Relaxed point defects in Sr3Sn2O7 (Cmcm)

Each is one defect in a periodic cell, named by the atoms that it adds and removes. Nearby atoms may have rearranged, and its site needn't be the most stable one. Unless it was free, the lattice is the bulk crystal's, which may come from another functional.

O in place of one Sr atom (O57Sn16Sr23, charge +1, atomic moments summing to 0.9 μB), loosely relaxed in r2SCAN:
96
Lattice="0 -11.5955 0 10.2691 2.8989 -5.7226 10.2691 -2.8989 5.7226" pbc="T T T"
Sr 10.331 -7.203 -4.385
Sr 10.265 -1.549 -4.375
O 10.287 -4.657 -4.286
Sn 8.273 -4.36 -4.284
Sn 12.346 -4.401 -4.264
O 10.245 0.978 -4.263
Sn 8.252 1.442 -4.315
Sn 12.188 1.491 -4.31
O 8.563 -8.606 -2.963
O 8.523 -2.783 -2.972
O 12.018 -2.784 -2.963
O 11.919 -8.667 -2.908
O 8.019 0.111 -2.757
O 12.675 0.157 -2.826
O 8.081 -5.687 -2.741
O 12.354 -5.631 -2.651
O 4.042 -10.497 -1.656
O 16.502 -10.442 -1.493
Sr 6.375 -10.107 -1.477
Sr 10.257 -10.095 -1.537
O 6.223 -7.549 -1.518
O 16.503 -4.686 -1.522
O 4.066 -4.634 -1.506
Sr 10.296 -4.374 -1.508
O 14.333 -1.786 -1.475
Sr 3.837 -1.357 -1.511
Sn 12.326 -1.422 -1.46
Sn 8.233 -7.258 -1.428
Sn 12.307 -7.265 -1.444
Sr 6.437 -4.273 -1.389
Sr 14.106 -4.325 -1.366
O 6.243 -1.721 -1.434
Sn 8.277 -1.429 -1.442
Sr 16.694 -1.38 -1.36
O 10.297 -1.026 -1.409
Sr 14.124 -10.051 -1.264
Sr 3.848 -7.183 -1.341
O 10.239 -6.974 -1.288
O 14.295 -7.55 -1.183
Sr 16.653 -7.195 -1.227
O 11.949 -8.822 -0.07
O 18.798 -5.923 -0.128
O 8.523 -2.982 -0.108
O 12.029 -2.984 -0.11
O 1.657 -0.115 -0.131
O 18.814 -0.111 -0.126
O 8.255 -8.888 -0.05
O 2.118 -8.686 -0.012
O 1.815 -5.816 -0.03
O 18.317 -8.811 0.102
O 7.992 -5.925 0.111
O 12.432 -5.922 0.129
O 18.242 -3.019 0.099
O 2.464 -2.867 0.094
O 8.014 -0.076 0.131
O 12.558 -0.09 0.074
O 5.403 -10.529 1.191
Sr 10.362 -1.548 1.336
Sn 12.353 -10.15 1.446
O 14.355 -9.812 1.369
Sr 10.333 -7.197 1.359
O 16.52 -6.959 1.415
O 4.073 -6.941 1.434
O 10.25 -4.682 1.443
Sn 8.244 -4.363 1.412
Sn 12.285 -4.354 1.409
O 6.219 -4.074 1.393
O 14.319 -4.108 1.413
Sr 6.541 -1.581 1.449
O 16.503 -1.141 1.417
O 4.118 -0.784 1.364
O 10.367 -10.618 1.544
Sn 8.467 -10.211 1.457
Sr 16.717 -10.211 1.514
Sr 6.435 -7.264 1.522
Sr 14.106 -7.289 1.487
Sr 3.833 -4.483 1.498
Sr 16.708 -4.419 1.509
Sr 14.111 -1.532 1.469
O 4.267 -10.976 1.657
O 8.446 -8.6 2.69
O 8.51 -2.762 2.714
O 12.009 -8.608 2.796
O 12.011 -2.822 2.76
O 12.592 -11.508 2.938
O 7.829 -11.432 2.919
O 8.04 -5.696 2.967
O 12.444 -5.697 2.957
Sr 10.257 -4.319 4.149
O 10.259 -12.659 4.218
Sn 8.252 -13.03 4.28
Sn 12.333 -13.039 4.303
Sr 10.398 -10.144 4.335
Sn 8.251 -7.252 4.297
Sn 12.326 -7.215 4.313
O 10.283 -6.878 4.375

O in place of one Sn atom (O57Sn15Sr24, charge -2), loosely relaxed in r2SCAN:
96
Lattice="0 -11.5955 0 10.2691 2.8989 -5.7226 10.2691 -2.8989 5.7226" pbc="T T T"
O 10.28 0.973 -4.36
Sn 8.139 -4.357 -4.266
Sn 8.294 1.44 -4.29
Sn 12.28 1.449 -4.288
Sr 10.465 -6.994 -4.21
O 10.086 -4.596 -4.24
Sr 10.31 -1.667 -4.063
O 7.853 -5.954 -2.97
O 7.992 -0.153 -3.006
O 12.549 -0.104 -2.993
O 12.558 -6.039 -2.913
O 8.507 -8.886 -2.682
O 11.992 -8.903 -2.674
O 8.445 -3.032 -2.654
O 12.126 -2.892 -2.68
Sr 13.957 -4.31 -1.752
Sr 10.438 -4.381 -1.661
Sr 6.424 -10.116 -1.551
Sr 14.14 -10.129 -1.554
Sr 3.857 -7.27 -1.613
Sr 16.691 -1.431 -1.579
Sr 16.684 -7.15 -1.533
O 10.254 -6.891 -1.494
O 16.454 -4.584 -1.502
Sr 6.414 -4.262 -1.473
Sr 3.844 -1.355 -1.547
O 16.513 -10.529 -1.384
O 4.039 -10.435 -1.436
Sn 8.243 -7.254 -1.444
Sn 12.324 -7.286 -1.408
O 4.057 -4.7 -1.431
Sn 8.22 -1.427 -1.407
Sn 12.295 -1.407 -1.395
O 10.237 -1.056 -1.412
Sr 10.256 -10.129 -1.308
O 6.223 -7.631 -1.323
O 6.189 -1.707 -1.323
O 14.348 -1.674 -1.323
O 14.355 -7.669 -1.243
O 12.503 -11.389 -0.166
O 2.307 -2.696 -0.183
O 18.274 -2.722 -0.178
O 7.979 -11.419 -0.133
O 2.138 -8.697 -0.108
O 18.184 -8.564 -0.146
O 7.975 -5.682 -0.132
O 12.575 -5.634 -0.138
O 1.722 -11.46 0.132
O 18.866 -11.426 0.176
O 8.541 -8.542 0.181
O 11.966 -8.525 0.195
O 18.691 -5.616 0.152
O 1.712 -5.464 0.15
O 8.44 -2.707 0.198
O 12.044 -2.683 0.225
O 2.868 -7.119 0.657
O 10.253 -10.559 1.324
Sr 16.702 -10.259 1.294
Sr 3.788 -10.135 1.317
Sr 6.55 -7.322 1.317
Sr 14.105 -7.341 1.344
O 4.127 -7.099 1.292
O 10.274 -4.715 1.306
Sr 16.667 -4.35 1.298
Sr 6.383 -1.53 1.346
Sr 14.142 -1.493 1.287
Sn 12.255 -10.155 1.444
Sr 3.694 -4.486 1.381
Sn 8.262 -4.352 1.402
Sn 12.287 -4.34 1.408
Sn 8.254 -10.162 1.468
O 14.304 -9.887 1.497
O 6.219 -9.809 1.531
O 16.431 -6.865 1.493
O 6.192 -4.116 1.489
Sr 10.235 -1.476 1.531
O 16.524 -1.166 1.467
O 4.033 -1.079 1.489
Sr 10.269 -7.231 1.55
O 14.302 -3.997 1.581
O 7.976 -11.782 2.701
O 12.509 -11.79 2.666
O 8.095 -5.954 2.69
O 12.494 -5.962 2.678
O 8.56 -8.861 3.038
O 12.007 -8.883 3.037
O 8.549 -3.069 3.019
O 11.932 -3.095 3.033
Sn 12.273 -13.087 4.235
O 10.26 -12.611 4.232
O 10.269 -6.877 4.22
Sn 8.254 -13.043 4.3
Sn 8.245 -7.236 4.29
Sn 12.312 -7.209 4.267
Sr 10.252 -4.366 4.446
Sr 10.389 -10.062 4.719

O in place of one Sn atom (O57Sn15Sr24, charge -4), loosely relaxed in r2SCAN:
96
Lattice="0 -11.5955 0 10.2691 2.8989 -5.7226 10.2691 -2.8989 5.7226" pbc="T T T"
O 10.073 -4.562 -4.26
Sn 8.124 -4.353 -4.28
O 10.215 0.949 -4.341
Sn 8.242 1.427 -4.277
Sn 12.206 1.456 -4.274
Sr 10.448 -6.957 -4.245
Sr 10.416 -1.772 -4.124
O 7.87 -5.946 -2.966
O 7.894 -0.163 -3.015
O 12.471 -0.128 -3.011
O 12.421 -6.094 -2.937
O 8.465 -8.897 -2.673
O 8.412 -3.055 -2.66
O 11.979 -8.936 -2.634
O 12.044 -2.937 -2.633
Sr 13.945 -4.32 -2.039
Sr 16.654 -7.184 -1.552
Sr 10.387 -4.403 -1.602
Sr 3.823 -1.418 -1.557
Sr 16.642 -1.433 -1.649
Sr 6.376 -10.116 -1.524
Sr 14.107 -10.145 -1.526
O 4.054 -4.44 -1.489
Sr 6.416 -4.256 -1.463
O 10.216 -1.051 -1.494
O 4.021 -10.545 -1.414
O 16.49 -10.526 -1.386
Sn 8.201 -7.264 -1.436
Sn 12.29 -7.289 -1.392
O 10.209 -6.911 -1.447
O 16.443 -4.631 -1.442
Sn 8.22 -1.432 -1.438
Sn 12.264 -1.418 -1.397
Sr 10.239 -10.137 -1.284
O 14.324 -7.668 -1.269
O 6.186 -7.623 -1.33
O 6.19 -1.711 -1.295
O 14.311 -1.605 -1.292
Sr 3.727 -7.081 -0.953
O 8.037 -11.425 -0.166
O 12.403 -11.362 -0.203
O 2.089 -8.689 -0.195
O 12.582 -5.585 -0.194
O 2.165 -2.654 -0.212
O 18.214 -2.705 -0.188
O 18.158 -8.573 -0.138
O 7.954 -5.687 -0.113
O 1.872 -5.541 0.068
O 1.664 -11.465 0.176
O 18.821 -11.433 0.202
O 8.545 -8.599 0.152
O 11.948 -8.504 0.225
O 18.695 -5.613 0.15
O 8.495 -2.693 0.175
O 12.013 -2.644 0.261
O 10.251 -4.719 1.248
Sr 3.729 -10.125 1.288
O 14.303 -9.893 1.325
Sr 16.62 -4.362 1.254
Sr 3.768 -4.192 1.266
Sr 14.122 -1.509 1.297
Sr 6.375 -1.418 1.304
O 10.266 -10.536 1.379
Sr 16.66 -10.264 1.357
O 4.306 -7.79 1.376
Sr 6.637 -7.467 1.38
Sr 14.078 -7.356 1.368
O 4.581 -6.35 1.401
Sn 8.247 -4.322 1.397
Sn 12.269 -4.334 1.389
Sn 8.271 -10.209 1.465
Sn 12.292 -10.173 1.469
O 6.234 -10.023 1.504
Sr 10.24 -7.228 1.54
O 16.413 -6.876 1.478
O 6.237 -3.901 1.469
O 3.985 -1.194 1.465
O 16.482 -1.155 1.491
O 14.278 -4.017 1.628
Sr 10.236 -1.468 1.587
O 12.462 -11.863 2.598
O 12.388 -5.992 2.62
O 8.016 -11.808 2.712
O 8.048 -5.915 2.708
O 12.063 -8.897 3.041
O 8.479 -8.837 2.998
O 8.559 -3.085 3.035
O 11.906 -3.124 3.056
O 10.211 -12.667 4.231
O 10.217 -6.886 4.184
Sn 8.227 -13.067 4.315
Sn 12.262 -13.077 4.251
Sn 8.213 -7.229 4.298
Sn 12.264 -7.198 4.258
Sr 10.225 -4.353 4.472
Sr 10.449 -10.105 4.716

O in place of one Sn atom (O57Sn15Sr24, charge -1, atomic moments summing to 0.9 μB), loosely relaxed in r2SCAN:
96
Lattice="0 -11.5955 0 10.2691 2.8989 -5.7226 10.2691 -2.8989 5.7226" pbc="T T T"
O 10.269 0.997 -4.371
O 10.111 -4.634 -4.291
Sn 8.165 -4.358 -4.289
Sn 8.274 1.44 -4.292
Sn 12.267 1.46 -4.287
Sr 10.326 -7.087 -4.149
Sr 10.345 -1.675 -4.123
O 7.9 -5.951 -2.971
O 8.007 -0.131 -2.997
O 12.54 -0.101 -2.993
O 12.527 -6.048 -2.927
O 8.519 -8.854 -2.706
O 11.985 -8.904 -2.677
O 8.475 -3.024 -2.692
O 12.178 -2.9 -2.717
Sr 10.452 -4.379 -1.687
Sr 13.981 -4.301 -1.676
Sr 3.9 -7.097 -1.649
Sr 3.864 -1.407 -1.558
Sr 16.689 -1.406 -1.58
Sr 6.403 -10.107 -1.524
Sr 14.132 -10.143 -1.534
Sr 16.686 -7.161 -1.523
O 10.248 -6.889 -1.459
O 16.442 -4.607 -1.532
Sr 6.443 -4.233 -1.478
O 16.517 -10.507 -1.424
Sn 8.232 -7.252 -1.43
Sn 12.306 -7.298 -1.408
O 4.068 -4.597 -1.449
O 6.208 -1.692 -1.372
Sn 8.237 -1.427 -1.427
Sn 12.307 -1.423 -1.408
O 10.255 -1.076 -1.415
O 3.987 -10.446 -1.337
Sr 10.249 -10.143 -1.311
O 14.343 -7.656 -1.302
O 6.213 -7.616 -1.335
O 14.353 -1.683 -1.312
O 2.246 -2.657 -0.192
O 18.25 -2.736 -0.167
O 8.007 -11.431 -0.137
O 12.512 -11.446 -0.108
O 18.18 -8.584 -0.143
O 7.95 -5.701 -0.116
O 12.572 -5.657 -0.141
O 2.438 -8.34 -0.029
O 18.699 -5.624 0.127
O 1.762 -5.506 0.069
O 18.847 -11.445 0.15
O 1.719 -11.346 0.203
O 8.516 -8.557 0.174
O 11.976 -8.559 0.169
O 8.422 -2.725 0.168
O 12.044 -2.713 0.198
O 2.651 -7.446 1.016
O 4.033 -7.235 1.184
O 10.269 -10.565 1.347
Sr 16.704 -10.248 1.286
Sr 6.522 -7.352 1.323
Sr 14.106 -7.321 1.325
O 10.264 -4.72 1.302
Sr 16.674 -4.365 1.312
Sr 6.39 -1.54 1.348
Sr 14.137 -1.486 1.291
Sr 3.837 -10.221 1.385
Sr 3.687 -4.501 1.358
Sn 8.258 -4.357 1.394
Sn 12.274 -4.348 1.396
Sn 8.265 -10.171 1.461
Sn 12.263 -10.155 1.45
O 6.23 -9.852 1.532
O 14.311 -9.875 1.491
Sr 10.268 -7.232 1.524
O 16.448 -6.887 1.485
O 6.189 -4.109 1.496
Sr 10.218 -1.485 1.475
O 16.509 -1.153 1.496
O 4.025 -1.109 1.478
O 14.292 -3.993 1.568
O 8.032 -11.788 2.702
O 8.062 -5.939 2.694
O 12.49 -5.938 2.675
O 12.555 -11.719 2.807
O 8.547 -8.853 3.019
O 12.024 -8.829 2.985
O 11.912 -3.093 3.021
O 8.58 -3.036 2.996
Sn 12.254 -13.135 4.233
O 10.241 -6.869 4.187
Sn 8.27 -13.038 4.299
Sn 8.225 -7.232 4.277
Sn 12.289 -7.185 4.257
O 10.316 -12.545 4.352
Sr 10.224 -4.39 4.436
Sr 10.359 -9.993 4.649

O in place of one Sn atom (O57Sn15Sr24, charge -3, atomic moments summing to 0.9 μB), loosely relaxed in r2SCAN:
96
Lattice="0 -11.5955 0 10.2691 2.8989 -5.7226 10.2691 -2.8989 5.7226" pbc="T T T"
O 10.083 -4.536 -4.25
Sn 8.133 -4.344 -4.278
O 10.213 0.938 -4.338
Sn 8.243 1.433 -4.278
Sn 12.2 1.445 -4.273
Sr 10.451 -6.942 -4.239
Sr 10.414 -1.782 -4.133
O 7.89 -5.932 -2.957
O 7.887 -0.133 -2.985
O 12.462 -0.131 -3
O 12.451 -6.094 -2.942
O 8.474 -8.881 -2.681
O 8.408 -3.029 -2.668
O 11.989 -8.928 -2.649
O 12.063 -2.944 -2.635
Sr 13.93 -4.34 -1.977
Sr 10.365 -4.383 -1.584
Sr 3.83 -1.416 -1.554
Sr 16.654 -1.41 -1.597
Sr 6.379 -10.093 -1.51
Sr 14.109 -10.148 -1.528
Sr 16.662 -7.169 -1.523
O 16.437 -4.612 -1.524
O 4.058 -4.48 -1.515
Sr 6.419 -4.258 -1.461
O 10.216 -1.056 -1.454
O 4.024 -10.533 -1.395
O 16.493 -10.51 -1.395
Sn 8.215 -7.26 -1.44
Sn 12.289 -7.29 -1.393
O 10.22 -6.897 -1.447
Sn 8.214 -1.426 -1.425
Sn 12.269 -1.424 -1.393
Sr 10.241 -10.14 -1.293
O 14.325 -7.667 -1.288
O 6.187 -7.593 -1.332
Sr 3.73 -7.115 -1.26
O 6.188 -1.728 -1.29
O 14.316 -1.631 -1.323
O 12.446 -11.39 -0.167
O 2.131 -8.663 -0.159
O 12.585 -5.593 -0.186
O 2.184 -2.669 -0.195
O 18.205 -2.728 -0.168
O 8.001 -11.431 -0.137
O 18.171 -8.582 -0.122
O 7.959 -5.701 -0.101
O 1.899 -5.559 0.061
O 18.674 -5.624 0.13
O 1.671 -11.465 0.178
O 18.833 -11.444 0.185
O 8.523 -8.584 0.159
O 11.96 -8.521 0.208
O 8.48 -2.709 0.176
O 12.021 -2.653 0.256
O 4.186 -7.835 1.211
Sr 3.741 -10.236 1.322
O 4.381 -6.49 1.292
O 10.255 -4.719 1.263
Sr 16.629 -4.369 1.273
Sr 3.752 -4.21 1.275
Sr 6.385 -1.474 1.324
Sr 14.119 -1.5 1.302
O 10.259 -10.546 1.36
Sr 16.665 -10.254 1.353
O 14.298 -9.869 1.439
Sr 6.653 -7.418 1.364
Sr 14.084 -7.335 1.37
Sn 8.256 -4.329 1.402
Sn 12.271 -4.332 1.393
Sn 8.264 -10.195 1.469
Sn 12.276 -10.165 1.461
O 6.218 -9.938 1.528
Sr 10.262 -7.232 1.545
O 16.42 -6.887 1.473
O 6.217 -3.993 1.482
O 3.992 -1.218 1.481
O 16.483 -1.143 1.479
O 14.28 -4.011 1.63
Sr 10.241 -1.464 1.577
O 12.395 -5.967 2.644
O 8.002 -11.787 2.724
O 12.505 -11.801 2.67
O 8.064 -5.91 2.714
O 12.019 -8.864 3.013
O 8.506 -8.825 2.991
O 8.556 -3.06 3.021
O 11.909 -3.094 3.045
O 10.222 -6.884 4.214
Sn 8.238 -13.056 4.323
Sn 12.269 -13.077 4.272
O 10.232 -12.623 4.263
Sn 8.217 -7.229 4.294
Sn 12.267 -7.197 4.264
Sr 10.232 -4.357 4.462
Sr 10.439 -10.08 4.727

O in place of one Sn atom (O57Sn15Sr24, charge +1, atomic moments summing to 0.8 μB), loosely relaxed in r2SCAN:
96
Lattice="0 -11.5955 0 10.2691 2.8989 -5.7226 10.2691 -2.8989 5.7226" pbc="T T T"
O 10.257 1.057 -4.385
O 10.177 -4.727 -4.275
Sn 8.142 -4.32 -4.266
Sn 8.249 1.444 -4.302
Sn 12.267 1.457 -4.288
Sr 10.262 -7.257 -4.178
Sr 10.321 -1.547 -4.132
O 7.927 -5.926 -3.001
O 8.016 -0.122 -2.994
O 12.477 -0.112 -2.983
O 12.858 -6.08 -2.879
O 11.934 -8.871 -2.697
O 8.532 -8.826 -2.732
O 8.484 -3.023 -2.713
O 12.086 -2.977 -2.695
Sr 3.908 -7.095 -1.668
O 10.26 -6.797 -1.584
Sr 14.02 -4.279 -1.561
Sr 3.851 -1.426 -1.56
Sr 16.69 -1.372 -1.555
Sr 6.417 -10.083 -1.54
Sr 14.098 -10.135 -1.542
O 14.286 -7.546 -1.462
Sr 16.715 -7.168 -1.544
O 16.464 -4.637 -1.468
Sr 6.425 -4.248 -1.457
O 4.003 -10.463 -1.36
O 16.512 -10.398 -1.363
O 6.229 -7.573 -1.364
Sn 12.223 -7.3 -1.392
Sn 8.248 -7.234 -1.444
O 4.051 -4.599 -1.432
Sr 10.307 -4.276 -1.4
O 6.201 -1.719 -1.377
O 14.323 -1.712 -1.389
Sn 8.214 -1.425 -1.426
Sn 12.274 -1.445 -1.413
O 10.233 -1.102 -1.41
Sr 10.233 -10.185 -1.326
O 2.241 -2.689 -0.163
O 18.247 -2.742 -0.159
O 12.524 -11.475 -0.106
O 8 -11.436 -0.134
O 18.35 -8.535 -0.122
O 7.999 -5.68 -0.133
O 12.508 -5.682 -0.131
O 2.494 -8.358 -0.032
O 18.814 -11.444 0.134
O 8.559 -8.538 0.149
O 1.709 -5.538 0.092
O 8.452 -2.764 0.137
O 1.746 -11.365 0.191
O 11.973 -8.567 0.154
O 18.754 -5.64 0.16
O 12.024 -2.745 0.183
O 2.668 -7.425 0.999
O 4.032 -7.176 1.176
O 10.276 -10.567 1.347
Sr 3.921 -10.283 1.287
Sr 16.695 -10.227 1.292
Sr 6.524 -7.343 1.315
O 10.249 -4.715 1.318
Sr 16.665 -4.362 1.318
Sr 14.115 -1.512 1.303
Sn 8.281 -10.158 1.446
Sn 12.266 -10.159 1.442
O 14.3 -9.842 1.449
Sr 14.073 -7.302 1.363
O 16.422 -6.906 1.441
Sr 3.687 -4.499 1.378
Sn 8.238 -4.361 1.419
Sn 12.258 -4.36 1.416
Sr 6.411 -1.551 1.352
O 6.262 -9.835 1.514
O 6.183 -4.12 1.497
O 14.279 -4.045 1.517
Sr 10.217 -1.483 1.485
O 4.028 -1.154 1.525
O 16.491 -1.146 1.484
Sr 10.259 -7.245 1.581
O 8.039 -11.768 2.71
O 8.067 -5.95 2.708
O 12.465 -5.934 2.708
O 12.564 -11.71 2.808
O 8.555 -8.851 3.025
O 12.019 -8.82 2.977
O 11.922 -3.085 3.009
O 8.541 -3.024 2.994
Sn 12.271 -13.137 4.229
O 10.24 -6.882 4.229
Sn 8.285 -13.026 4.294
O 10.331 -12.577 4.348
Sn 8.224 -7.242 4.298
Sn 12.283 -7.203 4.278
Sr 10.221 -4.39 4.415
Sr 10.351 -10.023 4.569

Sr in place of one O atom (O55Sn16Sr25, charge +2), loosely relaxed in r2SCAN:
96
Lattice="0 -11.5955 0 10.2691 2.8989 -5.7226 10.2691 -2.8989 5.7226" pbc="T T T"
Sr 10.276 -1.549 -4.366
Sr 10.33 -7.124 -4.342
Sn 8.323 -4.328 -4.314
Sn 12.569 -4.337 -4.337
Sn 12.214 1.472 -4.303
Sn 8.294 1.449 -4.247
O 10.417 -4.414 -4.11
O 10.257 1.025 -4.075
O 8.56 -8.556 -2.999
O 12.127 -8.56 -3.021
O 8.372 -2.771 -3.026
O 12.721 -2.685 -3.019
O 8.106 -5.657 -2.761
O 12.613 0.133 -2.756
O 12.507 -5.715 -2.706
O 8.021 0.093 -2.734
O 10.34 -1.338 -1.666
Sr 3.799 -7.108 -1.585
O 4.019 -10.451 -1.453
Sr 10.25 -10.29 -1.494
Sr 6.401 -10.126 -1.463
O 6.221 -7.509 -1.469
Sn 8.279 -7.252 -1.489
O 16.348 -4.669 -1.483
O 3.983 -4.508 -1.452
Sr 10.264 -4.37 -1.539
Sn 8.278 -1.496 -1.459
Sr 3.811 -1.363 -1.469
Sn 12.255 -7.305 -1.425
O 10.267 -6.905 -1.414
Sr 6.437 -4.275 -1.429
O 6.229 -1.69 -1.408
Sn 12.388 -1.471 -1.443
Sr 14.108 -10.056 -1.283
O 14.289 -7.489 -1.28
Sr 16.69 -7.244 -1.305
O 16.52 -10.268 -1.177
O 14.454 -1.642 -1.123
Sr 13.975 -4.658 -1.006
Sr 16.846 -1.101 -1.044
O 11.945 -8.916 -0.179
O 18.748 -5.879 -0.161
O 1.713 -5.813 -0.156
O 12.026 -3.116 -0.166
O 8.465 -8.859 -0.145
O 8.477 -3.082 -0.137
O 1.673 -0.062 -0.098
O 18.892 -0.078 -0.079
O 1.867 -2.907 -0.027
O 2.051 -8.834 0.053
O 18.61 -8.775 0.111
O 8.062 -5.973 0.119
O 18.317 -2.986 0.076
O 8.315 -0.214 0.105
O 12.337 -0.184 0.119
O 12.34 -6.016 0.208
Sr 3.676 -3.954 1.031
Sr 6.58 -7.673 1.1
O 6.201 -10.097 1.163
O 3.992 -1.327 1.185
Sr 3.77 -10.314 1.34
Sr 10.242 -7.297 1.323
O 16.528 -7.072 1.337
O 6.078 -4.124 1.265
Sr 6.433 -1.469 1.337
Sn 8.255 -10.243 1.409
Sn 12.259 -10.185 1.401
O 14.298 -9.884 1.361
Sn 8.147 -4.387 1.428
O 14.274 -4.183 1.431
Sr 10.261 -1.505 1.37
Sr 16.743 -10.111 1.464
Sr 14.102 -7.315 1.504
Sn 12.187 -4.381 1.458
Sr 16.716 -4.425 1.497
Sr 14.114 -1.533 1.473
O 16.539 -1.115 1.46
O 10.253 -10.495 1.618
O 10.158 -4.699 1.624
O 8.304 -8.607 2.67
O 12.079 -8.601 2.695
O 12.045 -2.806 2.722
Sr 5.11 -5.774 2.831
O 8.251 -2.816 2.759
O 7.897 -11.516 2.947
O 12.563 -11.505 2.927
O 7.612 -5.698 2.941
O 12.462 -5.678 2.964
O 10.257 -12.714 4.049
O 10.131 -6.913 4.025
Sn 12.263 -13.046 4.242
Sr 10.281 -10.159 4.247
Sn 8.136 -7.243 4.228
Sn 12.162 -7.231 4.197
Sr 10.286 -4.368 4.247
Sn 8.28 -13.011 4.28

Sr in place of one O atom (O55Sn16Sr25, charge +4), loosely relaxed in r2SCAN:
96
Lattice="0 -11.5955 0 10.2691 2.8989 -5.7226 10.2691 -2.8989 5.7226" pbc="T T T"
Sr 10.271 -5.059 -4.957
Sn 8.22 1.369 -4.297
Sn 12.322 1.37 -4.297
Sn 7.709 -4.237 -4.222
Sn 12.837 -4.243 -4.22
Sr 10.28 -1.386 -4.21
Sr 10.272 -7.857 -4.121
O 10.27 1.276 -4.073
O 11.956 -5.76 -3.121
O 8.595 -5.723 -3.092
O 8.304 -8.717 -2.885
O 12.227 -8.742 -2.861
O 11.974 -2.981 -2.882
O 8.563 -2.934 -2.921
O 7.99 0.011 -2.811
O 12.537 -0.029 -2.85
Sr 3.861 -7.202 -1.683
O 6.241 -7.193 -1.679
O 14.302 -7.206 -1.678
Sr 16.687 -7.203 -1.676
O 4.022 -10.355 -1.595
O 16.521 -10.354 -1.585
O 10.269 -1.128 -1.569
Sn 8.247 -7.168 -1.522
Sn 12.296 -7.17 -1.522
Sr 10.269 -10.172 -1.406
Sr 6.446 -10.079 -1.432
Sr 14.09 -10.09 -1.444
O 10.271 -7.175 -1.38
O 6.233 -1.716 -1.363
O 14.305 -1.711 -1.364
Sn 8.259 -1.494 -1.444
Sn 12.278 -1.497 -1.445
Sr 3.82 -1.348 -1.424
Sr 16.715 -1.343 -1.425
Sr 10.275 -4.375 -1.295
Sr 6.313 -4.27 -1.217
Sr 14.236 -4.263 -1.215
O 3.964 -4.731 -1.005
O 16.58 -4.732 -1.007
O 8.249 -8.654 -0.077
O 12.289 -8.636 -0.06
O 12.408 -5.718 -0.072
O 2.535 -8.605 0.047
O 18.982 -6.075 0.035
O 8.135 -5.74 -0.05
O 1.874 -2.988 0.047
O 8.586 -2.897 0.021
O 11.955 -2.87 0.047
O 1.839 -0.01 0.014
O 8.19 -0.027 -0.01
O 12.353 0.003 -0.046
O 18.717 -0.036 -0.012
O 18.017 -8.626 0.07
O 1.558 -6.05 0.065
O 18.675 -3.028 0.088
Sn 8.205 -10.137 1.331
O 10.271 -10.105 1.273
Sn 12.336 -10.137 1.327
Sr 10.27 -7.298 1.313
O 4.075 -1.373 1.287
Sr 10.268 -1.374 1.345
O 16.468 -1.377 1.267
Sr 3.83 -10.374 1.398
Sr 16.709 -10.379 1.39
O 6.185 -10.072 1.393
O 14.356 -10.079 1.392
Sr 6.612 -7.263 1.371
Sr 13.933 -7.26 1.362
Sr 6.512 -1.473 1.419
Sr 14.029 -1.466 1.412
O 10.272 -4.806 1.526
Sn 8.305 -4.32 1.494
Sn 12.24 -4.317 1.494
Sr 3.965 -4.214 1.533
Sr 16.582 -4.207 1.544
O 6.311 -3.997 1.455
O 14.233 -3.991 1.454
O 4.404 -6.785 1.923
O 16.14 -6.788 1.919
O 12.192 -11.547 2.848
O 8.274 -8.664 2.788
O 12.276 -8.678 2.799
O 8.345 -11.529 2.869
O 12.566 -5.8 2.933
O 11.873 -2.85 2.919
O 8.666 -2.827 2.894
O 7.985 -5.784 2.958
Sr 10.273 -9.921 3.729
O 10.274 -7.209 4.034
Sn 8.273 -12.995 4.319
Sn 12.273 -12.994 4.317
Sr 10.268 -4.483 4.257
Sn 8.263 -7.314 4.357
Sn 12.284 -7.311 4.352
O 10.273 -12.489 4.791
